Relaxed structures from a DFT study of the reaction Si-N + NH3 → Si-NH2 + H-N of one molecule with one Si-N bond in hydrogenated amorphous silicon carbonitride (SiCN:H) with 39% H (modelled as Si36N22C28H54)

They can include metastable forms, forms that only their symmetry keeps from distorting, and reference structures, such as a clean host or a free molecule. Many lattices were held, and may come from another functional. Learned potentials proposed many of the starting structures, and made any amorphous part.

A cell of the film after the reaction (28 C, 57 H, 23 N and 36 Si atoms), relaxed in r2SCAN+rVV10:
144
Lattice="11.5693 0.2679 -0.4327 0.2692 11.4984 0.0281 -0.4302 0.0328 11.6362" pbc="T T T"
C 5.491 6.931 0.247
C 7.984 10.979 0.222
H 8.392 3.352 0.322
Si 8.89 0.936 0.37
N 5.068 2.963 0.37
H 0.477 5.409 0.35
H 0.459 3.439 0.552
H 3.688 9.769 0.599
H 11.552 8.432 0.722
C 0.255 2.394 0.781
Si 3.521 3.668 0.902
C 8.106 2.559 1.032
Si 3.802 6.799 1.008
H 6.267 6.875 1.019
C 0.85 8.831 1.111
H 4.895 10.811 1.101
C 5.159 0.256 1.216
Si 1.856 1.493 1.157
H 11.13 2.69 1.188
Si 0.44 10.652 1.194
C 10.259 0.261 1.583
Si 6.37 3.069 1.561
N 1.89 11.4 1.81
H 10.788 1.164 1.923
H 6.519 4.509 1.906
C 3.518 5.202 1.884
Si 7.069 11.041 1.875
H 8.672 2.802 1.951
C 3.023 2.382 2.22
H 4.198 8.919 2.251
C 3.604 8.016 2.438
H 4.433 5.062 2.485
Si 4.431 1.245 2.586
Si 1.794 8.415 2.68
H 0.126 6.586 2.757
N 6.39 9.784 2.896
N 7.864 0.417 3.03
N 5.824 2.225 3.013
H 6.997 9.005 3.15
Si 9.733 11.248 3.239
Si 2.265 5.461 3.314
C 1.038 6.853 3.299
H 9.633 9.758 3.285
Si 2.259 11.271 3.484
N 1.302 4.084 3.717
H 5.756 6.744 3.652
Si 2.198 2.608 3.841
N 1.649 9.705 3.838
C 4.041 11.55 3.893
Si 4.411 7.3 4.001
N 1.215 1.167 4.135
Si 6.948 1.452 4.103
N 10.685 2.989 4.244
Si 5.431 10.352 4.267
H 7.53 3.606 4.441
H 10.73 5.618 4.36
H 0.77 6.949 4.361
H 9.696 3.047 4.503
H 0.92 9.582 4.528
N 3.434 5.898 4.571
N 10.6 11.679 4.764
Si 0.027 4.161 4.909
N 7.753 2.75 4.958
H 5.475 4.367 5.031
C 5.96 0.345 5.213
Si -0.133 1.26 5.189
C 4.811 8.769 5.164
H 9.485 8.632 5.288
Si 4.196 1.035 5.443
C 3.261 2.747 5.412
Si 4.07 4.516 5.476
H 3.896 9.041 5.711
H 8.3 9.83 5.844
H 5.547 8.43 5.91
C 9.262 9.359 6.076
H 1.46 10.031 6.136
H 6.8 11.615 6.143
Si 10.624 10.624 6.243
H 0.683 8.464 6.342
N 0.882 4.175 6.44
H 7.799 5.583 6.492
Si 8.124 3.173 6.633
H 1.394 5.049 6.577
N 0.607 1.502 6.761
Si 1.858 2.777 6.79
H 10.575 3.084 6.827
C 0.739 9.482 6.754
N 3.739 0.261 6.9
H 4.265 10.772 6.934
N 9.72 3.589 7.004
H 6.262 4.899 7.002
H 9.141 8.819 7.021
C 7.336 4.799 7.107
N 3.935 4.955 7.142
H 9.934 4.533 7.294
H 6.804 1.438 7.403
H 4.027 5.935 7.392
N 7.761 1.756 7.532
H 5.393 2.946 7.942
C 10.555 11.497 7.942
H 7.599 5.006 8.153
H 2.921 8.677 8.225
Si 0.276 0.841 8.333
C 2.747 2.615 8.429
Si 4.218 3.756 8.355
Si 1.677 9.499 8.359
H 6.906 10.952 8.415
Si 3.268 0.789 8.452
Si 8.637 0.721 8.594
H 1.226 5.983 8.594
C 2.025 11.268 8.84
H 11.239 6.708 8.854
N 7.787 10.92 8.913
H 0.031 4.722 8.966
H 9.385 8.506 9.241
H 5.581 1.184 9.259
C 0.45 5.674 9.305
Si 10.95 10.306 9.457
N 0.192 2.136 9.555
H 4.54 4.431 9.627
C 4.699 0.711 9.702
N 0.683 8.863 9.658
H 5.236 11.153 9.888
Si 1.797 2.658 10.045
H 8.499 2.541 10.144
C 9.549 9.21 10.073
C 9.007 1.572 10.25
H 6.802 8.923 10.251
Si 7.88 9.945 10.344
Si 10.817 1.78 10.465
H 3.636 9.451 10.53
Si 1.949 11.244 10.68
H 9.944 8.612 10.896
Si 1.175 5.516 11.001
N 2.077 4.032 11.104
C 0.098 11.246 11.095
C 2.385 1.342 11.222
H 5.231 6.152 11.166
Si 1.464 8.498 11.209
C 2.843 9.716 11.239
H 6.727 11.495 11.31
Si 4.231 1.356 11.409
N 2.114 6.909 11.406
H 5.183 7.914 11.356

A cell of the film with the gas or its products, at a minimum along the reaction's path (28 C, 57 H, 23 N and 36 Si atoms), relaxed in r2SCAN+rVV10:
144
Lattice="11.2505 -0.0813 -0.3651 -0.0861 11.3931 0.3412 -0.3669 0.3356 11.7494" pbc="T T T"
Si 6.98 0.44 -0.066
H 9.08 2.855 0.104
C 9.359 3.918 0.129
Si 10.904 8.073 0.144
H 3.505 0.867 0.243
H 5.967 1.464 0.31
H 0.086 5.879 0.361
Si 3.953 6.365 0.357
Si 2.463 8.716 0.374
Si 5.365 9.044 0.392
H 1.584 2.746 0.539
H 9.201 9.64 0.454
N 9.41 8.683 0.711
N 11.166 6.442 0.769
N 0.931 9.309 0.884
N 2.558 7.136 1.049
Si 8.09 7.558 0.95
N 1.409 3.505 1.198
H 9.402 4.231 1.173
N 3.852 9.468 1.184
H 5.977 5.224 1.307
H 2.306 3.742 1.623
C 5.118 5.754 1.738
C 6.55 8.398 1.666
H 8.787 11.207 1.724
H 0.829 3.116 1.941
C 7.708 11.354 1.861
H 9.597 6.268 2.059
H 7.702 0.826 2.191
Si 1.289 6.727 2.158
H 4.539 5.01 2.304
N 8.665 6.617 2.305
Si 0.867 9.593 2.575
H 9.267 9.399 2.816
Si 7.045 9.85 2.783
H -0.127 10.661 2.802
Si 5.684 7.152 2.873
H 10.922 4.689 3.016
Si 3.883 9.371 2.958
N 0.491 8.005 3.137
H 1.968 1.167 3.282
N 2.091 5.733 3.294
H 4.124 3.028 3.392
N 2.343 9.983 3.407
H 5.223 11.417 3.394
H 9.633 1.095 3.57
H 9.336 4.225 3.609
N 4.161 7.728 3.615
C 5.377 10.343 3.582
H 1.704 4.89 3.716
C 8.579 9.272 3.672
C 10.402 4.253 3.871
Si 8.533 7.406 3.876
H 10.737 3.22 3.987
N 6.851 7.037 4.18
C 1.815 0.963 4.347
H 5.255 2.097 4.4
C 4.395 2.78 4.427
C 9.304 0.692 4.534
Si 3.016 6.673 4.456
H 0.812 1.33 4.597
H 6.025 4.951 4.598
H 8.247 0.958 4.67
H 5.407 10.218 4.674
Si 0.27 8.04 4.848
Si 1.747 10.555 4.949
Si 9.475 10.23 4.968
H 6.468 7 5.119
C 9.972 7.029 5.139
H 9.866 1.203 5.326
Si 2.946 2.037 5.311
C 0.037 9.875 5.346
Si 4.934 4.324 5.355
N 1.861 7.551 5.42
Si 10.477 5.249 5.451
N 1.87 3.349 5.552
N 3.611 5.474 5.584
H 0.952 3.003 5.824
H 8.243 4.572 6.152
Si 2.278 4.7 6.505
C 9.243 4.523 6.609
H 7.86 9.328 6.585
C 8.941 9.544 6.634
C 2.383 10.066 6.634
N 0.715 5.339 6.733
H 4.98 10.778 6.749
H 6.369 3.011 6.787
H 9.473 3.462 6.798
N 3.5 1.428 6.877
Si 9.844 7.894 6.866
C 5.546 3.711 7.02
Si 2.07 8.166 7.014
H 6.749 6.089 7.075
Si 0.578 10.066 7.167
Si 3.679 11.073 7.426
H 0.638 6.033 7.482
H 8.871 0.634 7.59
H 4.212 7.542 7.655
C 0.379 8.301 7.828
Si 4.178 2.754 7.864
H 6.337 8.45 7.972
Si 6.315 5.063 8.08
Si 9.261 10.624 8.119
C 2.986 4.214 8.156
N 8.978 7.085 8.176
C 3.272 7.504 8.227
Si 9.208 5.34 8.28
H 6.359 11.241 8.471
H 2.104 3.871 8.723
H 0.291 0.313 8.848
C -0.118 10.749 8.765
N 5.996 8.655 8.911
H 5.995 1.831 9.046
H 10.494 5.051 8.991
H 7.944 3.488 9.126
C 7.773 4.575 9.143
Si 3.559 5.767 9.085
N 3.76 10.528 9.073
N 5.294 5.896 9.202
C 4.939 1.926 9.327
Si 0.402 9.034 9.547
Si 6.57 10.205 9.511
Si 3.457 8.824 9.581
C 8.382 9.851 9.569
Si 8.814 7.995 9.694
Si 4.28 0.295 9.961
Si 5.884 7.323 10.035
H 4.912 2.627 10.172
N 10.482 8.202 10.204
N 1.925 9.011 10.393
H 8.9 10.333 10.405
H 2.432 1.771 10.463
H 7.596 1.434 10.772
C 2.971 5.461 10.843
Si 7.662 5.143 10.92
H 1.878 5.398 10.921
C 7.584 7.06 10.914
C 2.822 0.887 10.991
H 3.35 4.443 11.029
C 4.473 8.014 11.014
C 5.673 10.788 11.096
H 1.912 11.576 11.443
H 9.995 4.335 11.453
H 6.388 4.656 11.517

A cell of the film with the gas or its products, at a minimum along the reaction's path (28 C, 57 H, 23 N and 36 Si atoms), relaxed in r2SCAN+rVV10:
144
Lattice="11.2505 -0.0813 -0.3651 -0.0861 11.3931 0.3412 -0.3669 0.3356 11.7494" pbc="T T T"
H 10.223 3.858 -0.209
Si 6.974 0.415 -0.067
H 8.893 2.781 0.148
H 3.531 0.813 0.24
C 9.205 3.832 0.187
Si 4.166 6.235 0.221
Si 10.957 7.927 0.151
H 5.975 1.461 0.287
H 1.136 3.806 0.32
Si 2.496 8.487 0.378
Si 5.38 8.987 0.375
H 9.285 9.532 0.441
H 10.634 5.618 0.463
N 9.461 8.572 0.712
N 2.663 6.835 0.823
Si 8.095 7.521 0.975
N 0.995 9.057 0.954
N 1.454 4.143 1.22
H 9.222 4.119 1.242
N -0.019 6.433 1.201
N 3.837 9.298 1.171
H 6.136 5.175 1.402
H 2.122 3.494 1.619
Si 1.557 5.808 1.621
C 5.232 5.706 1.717
C 6.564 8.38 1.669
H 8.768 11.158 1.721
C 7.694 11.333 1.864
H 7.711 0.81 2.19
H 4.607 4.966 2.241
H 9.46 6.067 2.228
N 8.607 6.6 2.374
H 11.032 7.327 2.42
Si 0.811 9.552 2.573
H -0.011 10.79 2.62
Si 7.01 9.843 2.794
Si 5.685 7.126 2.875
Si 3.841 9.294 2.941
H 9.237 9.41 2.895
H 10.899 4.7 3.048
H 2.239 1.013 3.187
H 4.09 3.053 3.348
N 2.039 5.727 3.261
N 0.043 8.23 3.32
H 5.137 11.388 3.3
N 2.285 9.835 3.429
C 5.309 10.326 3.536
H 9.538 1.113 3.629
N 4.14 7.674 3.578
H 9.3 4.249 3.663
H 1.729 4.864 3.716
C 8.527 9.292 3.732
C 10.372 4.277 3.905
Si 8.489 7.425 3.947
H 10.702 3.242 4.011
C 1.92 0.917 4.23
N 6.805 7.061 4.224
H 0.912 1.345 4.281
H 5.257 2.13 4.321
C 4.388 2.799 4.375
Si 2.939 6.674 4.391
H 5.999 4.979 4.545
C 9.22 0.714 4.598
H 5.329 10.254 4.634
H 8.161 0.968 4.741
Si 1.732 10.525 4.948
Si 0.166 8.104 4.982
Si 9.429 10.259 5.036
H 6.385 7.074 5.148
C 9.909 7.026 5.232
Si 2.964 2.011 5.263
Si 4.914 4.344 5.3
H 9.786 1.237 5.379
N 1.8 7.562 5.387
C 0.002 9.956 5.439
N 1.856 3.294 5.527
Si 10.479 5.252 5.492
N 3.568 5.472 5.526
H 0.939 2.939 5.791
H 8.33 4.382 6.254
Si 2.279 4.662 6.455
H 6.392 3 6.645
C 2.391 10.047 6.629
C 9.336 4.454 6.687
N 0.741 5.334 6.727
H 7.85 9.366 6.69
C 8.936 9.556 6.711
H 5.015 10.719 6.742
N 3.546 1.392 6.818
H 9.683 3.432 6.905
C 5.58 3.689 6.944
Si 9.821 7.891 6.926
H 6.939 5.968 6.957
Si 2.068 8.153 6.989
Si 0.601 10.089 7.223
Si 3.709 11.037 7.399
H 0.693 6.019 7.486
H 4.235 7.583 7.599
H 8.936 0.64 7.694
Si 4.226 2.719 7.8
C 0.385 8.296 7.833
H 6.466 8.5 7.926
Si 6.415 5.018 7.983
C 3.046 4.186 8.074
N 8.979 7.059 8.225
C 3.301 7.492 8.177
Si 9.306 10.62 8.198
Si 9.254 5.318 8.331
H 6.432 11.261 8.506
H 2.192 3.862 8.694
C -0.073 10.72 8.849
N 6.092 8.674 8.857
H 0.337 0.267 8.965
H 6.006 1.789 9.034
Si 3.675 5.739 8.959
N 5.405 5.935 9.032
H 8.001 3.434 9.125
C 7.805 4.517 9.138
H 10.527 5.071 9.082
N 3.775 10.491 9.053
C 4.944 1.892 9.289
Si 6.618 10.206 9.533
Si 3.471 8.788 9.558
Si 0.434 8.982 9.567
C 8.426 9.839 9.645
Si 8.841 7.969 9.74
Si 4.283 0.261 9.942
Si 5.961 7.325 9.939
H 4.908 2.598 10.129
N 10.518 8.13 10.213
N 1.958 8.936 10.397
H 2.395 1.688 10.487
H 8.948 10.322 10.477
C 3.273 5.299 10.724
H 7.601 1.386 10.764
H 3.781 4.329 10.816
H 2.208 5.11 10.865
Si 7.593 5.101 10.893
C 7.603 7.016 10.923
C 4.559 7.976 10.94
C 2.834 0.819 10.998
C 5.666 10.762 11.1
H 6.277 4.654 11.419
H 1.962 11.469 11.473

A cell of the film with the gas or its products, at a minimum along the reaction's path (28 C, 57 H, 23 N and 36 Si atoms), relaxed in r2SCAN+rVV10:
144
Lattice="11.5693 0.2679 -0.4327 0.2692 11.4984 0.0281 -0.4302 0.0328 11.6362" pbc="T T T"
H 10.074 6.18 -0.234
N 2.341 6.944 -0.06
C 7.874 11.155 0.089
Si 8.812 1.077 0.285
H 8.257 3.488 0.256
C 5.32 6.971 0.318
N 4.96 3.061 0.368
H 0.448 3.572 0.468
H 8.661 6.395 0.56
C 0.196 2.541 0.725
N 9.67 6.333 0.691
H 11.372 8.557 0.743
H 3.55 9.824 0.696
Si 3.412 3.764 0.915
C 8.007 2.681 0.964
H 4.785 10.888 1.032
H 11.033 2.862 1.097
Si 3.635 6.86 1.116
H 6.098 6.916 1.088
C 0.683 8.945 1.141
C 5.047 0.324 1.203
Si 1.759 1.595 1.153
H 9.837 5.473 1.213
Si 0.328 10.772 1.179
C 10.161 0.408 1.533
Si 6.267 3.152 1.537
Si 6.974 11.097 1.789
N 1.771 11.51 1.814
H 10.693 1.31 1.868
H 8.576 2.929 1.88
H 6.419 4.584 1.923
C 3.364 5.255 1.974
C 2.899 2.478 2.233
H 4.041 8.986 2.318
H 11.546 6.941 2.369
C 3.435 8.092 2.511
Si 4.3 1.308 2.569
H 4.277 5.087 2.573
Si 1.618 8.507 2.711
N 6.27 9.84 2.82
N 7.779 0.43 2.944
N 5.708 2.268 2.946
H 6.869 9.056 3.085
H 9.635 9.842 3.234
Si 9.678 11.331 3.197
Si 2.095 5.529 3.416
C 0.885 6.938 3.355
Si 2.102 11.384 3.493
H 5.59 6.792 3.667
N 1.432 9.842 3.812
C 3.638 0.126 3.87
Si 2.07 2.7 3.864
N 1.112 4.143 3.851
Si 6.856 1.485 3.974
N 1.023 1.309 4.108
Si 4.262 7.365 4.053
Si 5.329 10.418 4.215
H 7.254 3.669 4.29
H 0.588 7.054 4.408
N 7.689 2.817 4.643
H 10.722 5.727 4.614
H 5.391 4.405 4.705
N 3.301 5.952 4.662
H 1.117 9.584 4.734
N 10.532 11.753 4.77
Si 11.359 1.61 4.872
N 10.465 3.1 4.867
C 5.893 0.417 5.14
Si -0.058 4.226 5.177
H 9.518 8.691 5.236
C 4.731 8.85 5.165
Si 4.141 1.09 5.431
C 3.214 2.8 5.392
Si 4.091 4.533 5.406
H 8.605 5.639 5.565
Si 8.937 3.162 5.765
H 3.854 9.161 5.752
H 5.495 8.52 5.887
H 8.33 9.826 5.896
H 6.49 0.254 6.045
C 9.312 9.37 6.07
H 1.527 10.156 6.234
Si 10.648 10.666 6.218
H 0.786 8.54 6.324
C 8.671 4.904 6.374
N 0.916 4.227 6.61
H 1.465 5.088 6.651
N 0.721 1.479 6.771
Si 1.896 2.804 6.821
C 0.781 9.547 6.766
N 3.774 0.304 6.915
H 7.727 4.936 6.932
H 9.253 8.771 6.985
H 4.448 10.866 6.964
N 8.512 2.116 7.14
N 4.313 4.883 7.075
H 9.474 5.216 7.053
H 7.536 2.427 7.259
H 4.309 5.852 7.37
H 5.512 2.738 7.868
H 7.188 11.038 7.948
C 10.627 11.544 7.905
Si 0.322 0.888 8.333
Si 4.412 3.659 8.288
H 2.153 5.161 8.332
H 1.128 6.607 8.313
H 2.911 8.758 8.304
Si 8.804 0.966 8.403
C 2.827 2.65 8.431
Si 1.656 9.554 8.416
Si 3.283 0.804 8.47
N 7.751 11.374 8.726
C 1.896 6.063 8.87
H 2.793 6.688 8.934
C 2.033 11.313 8.887
H 9.291 8.648 9.194
H 5.577 1.102 9.303
Si 10.899 10.401 9.438
N 0.197 2.232 9.498
H 4.794 4.302 9.563
N 0.613 8.921 9.693
C 4.655 0.728 9.753
H 6.655 9.322 9.859
Si 1.808 2.736 10.015
C 9.404 9.41 9.982
H 5.125 11.166 10.003
H 8.503 2.719 10.054
Si 7.775 10.277 10.108
C 8.992 1.737 10.153
Si 10.796 1.909 10.41
Si 1.378 5.67 10.6
H 3.532 9.48 10.642
H -0.113 5.574 10.675
Si 1.896 11.316 10.716
H 9.662 8.861 10.893
N 2.054 4.135 11.062
C 0.034 11.356 11.076
H 6.347 0.237 11.22
C 2.311 1.43 11.235
H 5.043 6.174 11.254
Si 1.321 8.577 11.287
C 2.728 9.772 11.327
Si 4.149 1.445 11.414
H 5.023 7.944 11.409

A cell of the film with the gas or its products, at a minimum along the reaction's path (28 C, 57 H, 23 N and 36 Si atoms), relaxed in r2SCAN+rVV10:
144
Lattice="11.5693 0.2679 -0.4327 0.2692 11.4984 0.0281 -0.4302 0.0328 11.6362" pbc="T T T"
H 8.569 6.725 -0.003
C 7.934 11.145 0.046
Si 8.881 1.056 0.249
H 8.335 3.473 0.215
N 5.024 3.057 0.328
H 10.05 6.078 0.273
C 5.442 6.963 0.276
H 0.465 3.528 0.501
H 0.58 5.422 0.566
H 3.623 9.809 0.639
C 0.247 2.485 0.712
N 9.322 6.665 0.683
H 11.466 8.529 0.664
C 8.079 2.668 0.924
Si 3.477 3.744 0.883
Si 3.735 6.858 1.016
H 4.845 10.889 1.012
Si 1.827 1.575 1.125
H 11.082 2.776 1.083
H 6.199 6.932 1.069
C 0.788 8.905 1.061
Si 0.411 10.735 1.13
C 5.113 0.324 1.173
C 10.232 0.361 1.489
Si 6.338 3.148 1.493
H 8.943 6.137 1.469
Si 7.041 11.091 1.747
H 10.775 1.254 1.828
H 8.646 2.919 1.84
N 1.847 11.486 1.779
H 6.496 4.582 1.872
C 3.42 5.263 1.899
C 2.965 2.472 2.207
H 4.121 8.982 2.245
H 11.613 6.944 2.357
C 3.526 8.08 2.43
Si 4.372 1.311 2.541
H 4.335 5.113 2.499
Si 1.709 8.495 2.644
N 6.339 9.841 2.784
N 7.851 0.428 2.896
N 5.78 2.278 2.913
H 6.939 9.057 3.049
H 9.693 9.834 3.234
Si 9.746 11.319 3.161
C 0.966 6.942 3.317
Si 2.171 5.53 3.366
Si 2.176 11.377 3.458
H 5.688 6.798 3.605
C 3.711 0.133 3.846
Si 2.145 2.702 3.845
N 1.197 4.153 3.847
N 1.519 9.822 3.757
Si 6.935 1.486 3.93
Si 4.354 7.365 3.979
N 1.098 1.307 4.075
H 7.349 3.662 4.239
Si 5.403 10.424 4.18
H 0.696 7.074 4.375
N 7.784 2.81 4.592
H 10.821 5.761 4.62
N 3.393 5.958 4.588
N 10.33 0.271 4.702
H 1.23 9.538 4.68
N 10.558 3.127 4.854
H 5.504 4.457 4.914
C 5.971 0.423 5.101
C 4.805 8.845 5.109
Si 0.039 4.257 5.185
H 9.607 8.68 5.199
Si -0.135 1.356 5.271
Si 4.223 1.106 5.405
C 3.286 2.816 5.381
Si 4.119 4.577 5.44
H 8.622 5.63 5.467
Si 9.016 3.174 5.727
H 3.927 9.144 5.702
H 5.57 8.506 5.827
H 8.406 9.803 5.858
H 6.575 0.263 6.003
C 9.397 9.363 6.029
H 1.594 10.181 6.171
Si 10.72 10.672 6.17
C 8.712 4.924 6.3
H 0.859 8.558 6.257
N 0.995 4.251 6.633
N 0.797 1.487 6.74
C 0.857 9.563 6.705
Si 1.965 2.818 6.815
H 1.551 5.099 6.764
N 3.876 0.329 6.895
H 7.769 4.95 6.86
H 9.353 8.769 6.949
H 9.507 5.285 6.963
H 4.573 10.902 6.955
N 8.593 2.146 7.119
N 4.129 4.982 7.12
H 7.628 2.481 7.258
H 4.231 5.957 7.384
H 5.561 2.946 7.915
H 7.249 11.046 7.902
C 10.695 11.543 7.859
Si 0.394 0.879 8.294
Si 4.38 3.771 8.327
H 2.953 8.688 8.251
Si 3.359 0.82 8.444
Si 8.874 0.967 8.361
C 2.878 2.656 8.427
Si 1.732 9.545 8.353
H 0.722 6.113 8.683
N 7.817 11.377 8.677
H 11.262 5.04 8.782
C 2.116 11.305 8.838
H 9.34 8.659 9.129
H 10.879 6.723 9.24
H 5.64 1.155 9.268
Si 10.97 10.393 9.385
N 0.251 2.208 9.472
C 0.119 5.735 9.514
H 4.71 4.445 9.599
N 0.684 8.925 9.621
C 4.733 0.745 9.719
H 6.725 9.319 9.805
C 9.47 9.409 9.926
H 5.231 11.184 9.946
Si 1.848 2.734 9.997
H 8.58 2.702 10.027
C 9.059 1.715 10.119
Si 7.842 10.277 10.061
Si 10.861 1.873 10.384
H 3.64 9.5 10.585
Si 1.972 11.306 10.668
H 9.716 8.845 10.833
C 0.111 11.33 11.033
N 2.069 4.113 11.059
Si 1.121 5.57 11.063
H 6.412 0.236 11.179
C 2.376 1.419 11.202
H 5.19 6.158 11.227
Si 1.429 8.56 11.185
C 2.821 9.767 11.261
Si 4.213 1.439 11.38
N 2.075 6.972 11.385
H 5.145 7.93 11.356

A cell of the film with the gas or its products, at a minimum along the reaction's path (28 C, 57 H, 23 N and 36 Si atoms), relaxed in r2SCAN+rVV10:
144
Lattice="11.5693 0.2679 -0.4327 0.2692 11.4984 0.0281 -0.4302 0.0328 11.6362" pbc="T T T"
H 5.721 6.22 -0.014
N 2.327 6.744 0.043
H 5.458 7.983 0
C 7.707 11.208 0.099
Si 8.696 1.086 0.308
H 8.158 3.5 0.335
N 4.871 2.935 0.387
H 0.402 3.551 0.436
H 1.534 6.245 0.494
C 5.366 7.062 0.585
H 3.207 9.482 0.629
C 0.112 2.536 0.728
Si 11.758 11.01 0.762
Si 3.357 3.686 0.945
C 7.915 2.674 1.023
H 10.951 2.91 1.098
H 11.088 8.662 1.056
H 4.556 10.775 1.11
C 4.855 0.204 1.238
Si 1.636 1.541 1.164
Si 3.655 6.828 1.274
C 0.463 8.904 1.252
C 10.035 0.407 1.548
H 6.028 7.159 1.452
Si 6.161 3.073 1.563
Si 6.819 11.049 1.807
N 1.631 11.468 1.843
H 10.576 1.308 1.869
H 8.474 2.908 1.946
H 6.249 4.512 1.947
C 3.333 5.181 2.045
C 2.777 2.428 2.251
H 11.484 6.831 2.419
H 3.918 8.958 2.401
Si 4.168 1.241 2.594
C 3.315 8.063 2.603
H 4.21 4.948 2.674
Si 1.486 8.482 2.756
N 6.158 9.778 2.864
N 7.636 0.371 2.957
N 5.588 2.184 2.96
H 6.829 9.081 3.196
Si 9.55 11.333 3.205
H 9.553 9.841 3.256
C 0.811 6.88 3.397
Si 2.03 5.478 3.494
Si 1.966 11.347 3.519
H 5.483 6.77 3.744
Si 1.951 2.655 3.892
N 1.028 4.118 3.936
N 1.315 9.804 3.866
C 3.777 11.572 3.931
Si 6.737 1.428 4.002
N 0.89 1.282 4.126
H 7.185 3.609 4.213
Si 4.155 7.328 4.15
Si 5.207 10.375 4.251
H 0.503 6.991 4.447
N 7.597 2.769 4.622
H 5.264 4.32 4.595
N 3.223 5.895 4.748
N 10.083 0.307 4.752
H 10.704 5.77 4.754
H 1.221 9.509 4.827
Si 11.227 1.622 4.892
N 10.375 3.144 4.929
Si 11.458 4.513 4.86
C 5.768 0.374 5.178
C 4.616 8.822 5.238
H 9.264 8.737 5.294
C 3.101 2.737 5.417
Si 4.032 4.43 5.41
H 8.437 5.654 5.402
Si 4.009 1.019 5.467
Si 8.811 3.198 5.758
H 3.727 9.131 5.808
H 8.09 9.915 5.912
H 5.376 8.516 5.974
H 6.36 0.198 6.081
C 9.064 9.449 6.102
H 0.527 8.604 6.249
H 1.264 10.245 6.237
Si 10.429 10.716 6.224
C 8.482 4.967 6.253
N 0.863 4.213 6.732
C 0.54 9.588 6.738
N 0.6 1.461 6.786
H 7.512 5.005 6.766
N 3.593 0.188 6.915
Si 1.803 2.755 6.865
H 1.404 5.069 6.876
H 4.171 10.715 6.917
H 9.243 5.338 6.95
H 8.995 8.886 7.039
N 4.421 4.644 7.069
N 8.377 2.244 7.189
H 7.413 2.584 7.317
H 4.891 5.495 7.359
H 5.33 2.273 7.589
C 10.433 11.605 7.903
H 6.912 11.274 7.965
Si 4.442 3.316 8.182
H 2.589 8.627 8.243
Si 0.178 0.87 8.346
Si 8.645 1.057 8.419
C 2.753 2.539 8.442
H 3.436 6.387 8.394
Si 1.395 9.505 8.386
Si 3.121 0.669 8.483
N 7.558 11.5 8.715
C 1.849 11.236 8.893
H 5.409 0.941 9.337
H 5.101 3.745 9.436
H 1.027 5.739 9.35
H 9.077 8.639 9.369
Si 10.673 10.431 9.409
N 0.101 2.206 9.517
C 3.645 6.334 9.463
H 4.572 5.784 9.623
N 0.29 8.905 9.583
C 4.479 0.581 9.78
H 10.827 6.811 9.823
H 3.795 7.357 9.816
H 6.424 9.435 9.808
Si 1.731 2.644 10.025
C 9.156 9.52 10.02
H 8.402 2.771 10.116
Si 7.544 10.386 10.077
H 4.931 11.02 10.052
C 8.871 1.777 10.183
Si 2.141 5.639 10.314
Si 10.684 1.897 10.429
H 3.095 9.176 10.568
Si 1.703 11.169 10.731
N 11.056 7.151 10.756
N 2.096 4.061 11.021
H 9.396 9.146 11.019
C -0.143 11.324 11.089
C 2.164 1.311 11.248
H 10.169 7.367 11.197
Si 0.742 8.274 11.238
H 6.191 0.349 11.29
C 2.316 9.499 11.278
Si 3.994 1.318 11.437
